Relaxed surfaces of ScLiMg6O8 (Fm-3m)

Miller indices refer to the conventional cell with roughly a = 8.4 Å. A slab's termination, or an adsorbate's site, needn't be the most stable one. Unless it was free, the lattice is the bulk crystal's, which may come from another functional.

A (100) slab (3 Li, 18 Mg, 24 O and 3 Sc atoms), relaxed in r2SCAN with the first 16 atoms held:
48
Lattice="5.9893 0 0 0 5.9893 0 0 0 25.5216" pbc="T T F"
Li 0 0 11.685
Mg 2.995 0 11.685
O 1.521 1.521 11.685
O 4.468 1.521 11.685
Mg 0 2.995 11.685
Sc 2.995 2.995 11.685
O 1.521 4.468 11.685
O 4.468 4.468 11.685
O 0 0 13.837
O 2.995 0 13.803
Mg 1.497 1.497 13.803
Mg 4.492 1.497 13.803
O 0 2.995 13.803
O 2.995 2.995 13.769
Mg 1.497 4.492 13.803
Mg 4.492 4.492 13.803
Sc 0 0 7.435
Mg 2.995 0 7.5
O 1.461 1.461 7.454
O 4.529 1.461 7.454
Mg 0 2.995 7.5
Li 2.995 2.995 7.501
O 1.461 4.529 7.454
O 4.529 4.529 7.454
O 0 0 9.49
O 2.995 0 9.584
Mg 1.497 1.497 9.56
Mg 4.492 1.497 9.56
O 0 2.995 9.584
O 2.995 2.995 9.603
Mg 1.497 4.492 9.56
Mg 4.492 4.492 9.56
Sc 0 0 15.941
Mg 2.995 0 15.916
O 1.475 1.475 15.91
O 4.514 1.475 15.91
Mg 0 2.995 15.916
Li 2.995 2.995 15.875
O 1.475 4.514 15.91
O 4.514 4.514 15.91
O 2.995 0 18.016
Mg 1.541 1.541 18.002
Mg 4.449 1.541 18.002
O 0 2.995 18.016
Mg 1.541 4.449 18.002
Mg 4.449 4.449 18.002
O 0 0 18.051
O 2.995 2.995 18.173

A (110) slab (4 Li, 24 Mg, 32 O and 4 Sc atoms), relaxed in r2SCAN:
64
Lattice="5.9893 0 0 0 8.4701 0 0 0 26.8785" pbc="T T F"
O 1.541 4.095 7.332
O 4.448 4.095 7.332
Mg 1.503 2.265 7.54
Mg 4.486 2.265 7.54
O 0 1.193 7.745
Mg 0 5.048 7.806
Sc 2.995 4.519 8.687
O 2.995 1.953 8.76
O 0 6.443 9.054
O 2.995 6.433 9.107
Mg 0 8.305 9.055
Li 2.995 8.337 9.269
O 1.464 0.129 10.44
O 4.525 0.129 10.44
O 1.61 4.171 10.392
O 4.379 4.171 10.392
Mg 1.472 6.237 10.397
Mg 4.517 6.237 10.397
Mg 1.592 2.202 10.554
Mg 4.397 2.202 10.554
Li 0 4.212 11.717
Sc 0 0.019 11.941
O 0 2.125 11.883
Mg 2.995 4.273 11.905
O 0 6.405 11.922
O 2.995 2.111 11.993
O 2.995 6.38 11.98
Mg 2.995 8.46 11.996
O 1.457 0.019 13.401
O 4.533 0.019 13.401
Mg 1.493 6.364 13.408
Mg 4.497 6.364 13.408
Mg 1.502 2.129 13.471
Mg 4.487 2.129 13.471
O 1.538 4.254 13.478
O 4.451 4.254 13.478
O 0 2.145 14.899
Mg 0 4.225 14.882
Sc 2.995 4.254 14.938
O 0 6.346 14.886
Mg 0 0.038 14.973
O 2.995 2.17 14.956
O 2.995 6.36 14.996
Li 2.995 8.447 15.161
Mg 1.403 6.437 16.324
Mg 4.587 6.437 16.324
O 1.53 4.364 16.438
O 4.459 4.364 16.438
Mg 1.523 2.002 16.481
Mg 4.466 2.002 16.481
O 1.384 8.406 16.487
O 4.605 8.406 16.487
Li 0 4.102 17.609
O 0 2.198 17.771
O 2.995 2.208 17.825
Mg 2.995 4.07 17.824
O 0 6.188 18.118
Sc 0 0.284 18.191
Mg 2.995 0.813 19.072
O 2.995 5.428 19.134
Mg 1.491 6.501 19.338
Mg 4.498 6.501 19.338
O 1.454 8.33 19.547
O 4.536 8.33 19.547

A (210) slab (6 Li, 36 Mg, 48 O and 6 Sc atoms), relaxed in r2SCAN with the first 32 atoms held:
96
Lattice="8.4701 0 0 -4.235 9.4699 0 0 0 25.3625" pbc="T T F"
O 0 9.439 11.238
O 0 0.03 11.268
Mg 2.118 0 11.253
Mg 6.353 0 11.253
O -2.118 4.735 11.253
Mg 0 4.735 11.253
O 2.118 4.735 11.253
Mg 4.235 4.735 11.253
Sc 0 1.894 12.2
O 2.084 1.894 12.2
Li 4.235 1.894 12.2
O 6.387 1.894 12.2
Mg -2.118 6.629 12.2
O 0 6.644 12.17
Mg 2.118 6.629 12.2
O 4.235 6.614 12.231
O 0 3.758 13.132
Mg 2.118 3.788 13.147
Mg 6.353 3.788 13.147
O -2.118 8.523 13.147
Mg 0 8.523 13.147
O 2.118 8.523 13.147
Mg 4.235 8.523 13.147
O 4.235 3.818 13.162
Mg 2.118 0.947 14.094
O 4.235 0.932 14.125
Mg 6.353 0.947 14.094
O 0 0.962 14.064
O -2.152 5.682 14.094
Li 0 5.682 14.094
O 2.152 5.682 14.094
Sc 4.235 5.682 14.094
O 4.235 1.99 7.44
O 0 1.999 7.495
O -2.118 6.771 7.509
O 2.118 6.771 7.509
Mg 1.968 2.074 7.582
Mg 6.502 2.074 7.582
Mg 0 6.775 7.552
Mg 4.235 6.849 7.628
Sc 4.235 3.72 8.428
O 2.175 3.772 8.497
O 6.295 3.772 8.497
Mg -2.195 8.475 8.527
O 0 8.522 8.47
Mg 2.195 8.475 8.527
O 4.235 8.569 8.46
Li 0 3.707 8.556
Mg 0 0.926 9.249
Mg 4.235 0.92 9.247
Mg -2.11 5.652 9.249
Mg 2.11 5.652 9.249
O 2.124 0.93 9.292
O 6.346 0.93 9.292
O 4.235 5.638 9.252
O 0 5.705 9.317
Mg 2.123 2.849 10.341
Mg 6.347 2.849 10.341
O 4.235 2.852 10.26
Sc 0 7.576 10.329
O 0 2.828 10.356
O -2.081 7.575 10.354
O 2.081 7.575 10.354
Li 4.235 7.618 10.365
Mg 4.235 2.829 14.989
Mg 0 2.853 15.012
O 2.108 2.852 15.002
O 6.362 2.852 15.002
Mg -2.109 7.564 14.995
O 0 7.642 15.02
Mg 2.109 7.564 14.995
O 4.235 7.554 14.989
O 4.235 4.758 16.021
Li 0 0.034 16.142
O 2.139 0.028 16.105
Sc 4.235 0.016 16.14
O 6.331 0.028 16.105
Mg 2.131 4.735 16.124
Mg 6.339 4.735 16.124
O 0 4.707 16.176
O 4.235 1.911 16.83
Mg 2.133 1.953 16.828
Mg 6.337 1.953 16.828
O -2.11 6.622 16.822
O 2.11 6.622 16.822
Mg 0 6.65 16.782
O 0 1.925 16.877
Mg 4.235 6.651 16.853
Li 4.235 3.569 17.758
Mg -2.235 8.308 17.777
Mg 2.235 8.308 17.777
Sc 0 3.582 17.884
O 2.019 3.621 17.874
O 6.451 3.621 17.874
O 0 8.347 17.858
O 4.235 8.277 17.969

A (311) slab (4 Li, 24 Mg, 32 O and 4 Sc atoms), relaxed in r2SCAN with the first 28 atoms held:
64
Lattice="5.9893 0 0 -2.9946 9.9321 0 0 0 25.1256" pbc="T T F"
Mg 1.497 3.16 10.653
Mg 4.492 3.16 10.653
Mg 0 8.126 10.653
Li 2.995 8.126 10.653
O 0 4.529 11.26
O 2.995 4.515 11.291
O -1.473 9.502 11.301
O 1.473 9.502 11.301
Mg 0 0.903 11.929
Sc 2.995 0.903 11.929
Mg -1.497 5.869 11.929
Mg 1.497 5.869 11.929
O 1.521 2.236 12.558
O 4.468 2.236 12.558
O 0 7.223 12.568
O 2.995 7.209 12.599
Li 0 3.612 13.206
Mg 2.995 3.612 13.206
Mg -1.497 8.578 13.206
Mg 1.497 8.578 13.206
O 0 0 13.845
O 2.995 0.014 13.814
O 1.521 4.988 13.855
O 4.468 4.988 13.855
Mg 1.497 1.354 14.483
Mg 4.492 1.354 14.483
Mg 0 6.32 14.483
Sc 2.995 6.32 14.483
O 4.537 1.688 7.533
O 0.026 6.727 7.57
Mg -0.149 2.861 8.148
Li 3.238 2.898 8.057
Mg -1.378 7.899 8.217
Mg 1.395 7.949 8.222
O 3.026 8.978 8.612
O 1.457 4.022 8.73
O 4.478 4.175 8.848
O -0.026 9.156 8.888
Mg 4.468 0.587 9.089
Sc 0.015 5.491 9.117
Mg 1.436 0.401 9.443
Mg 2.984 5.335 9.461
O 0.035 1.792 10.029
O 1.524 6.748 9.984
O -1.496 6.773 10
O 2.956 1.817 10.103
O 3.044 2.684 15.173
O -1.491 7.622 15.154
O 1.491 7.643 15.176
O -0.015 2.704 15.41
Li -0.067 9.024 15.533
Mg 4.535 4.109 15.645
Mg 1.539 3.992 15.99
Mg 2.955 8.952 15.963
O 1.466 0.39 16.326
O 3.044 5.304 16.356
O 4.536 0.574 16.54
O 0.004 5.518 16.517
Mg 2.934 1.571 16.888
Mg 1.629 6.636 16.997
Mg -1.602 6.659 16.988
Sc 0.202 1.624 17.145
O 2.999 7.812 17.619
O 1.652 2.789 17.688
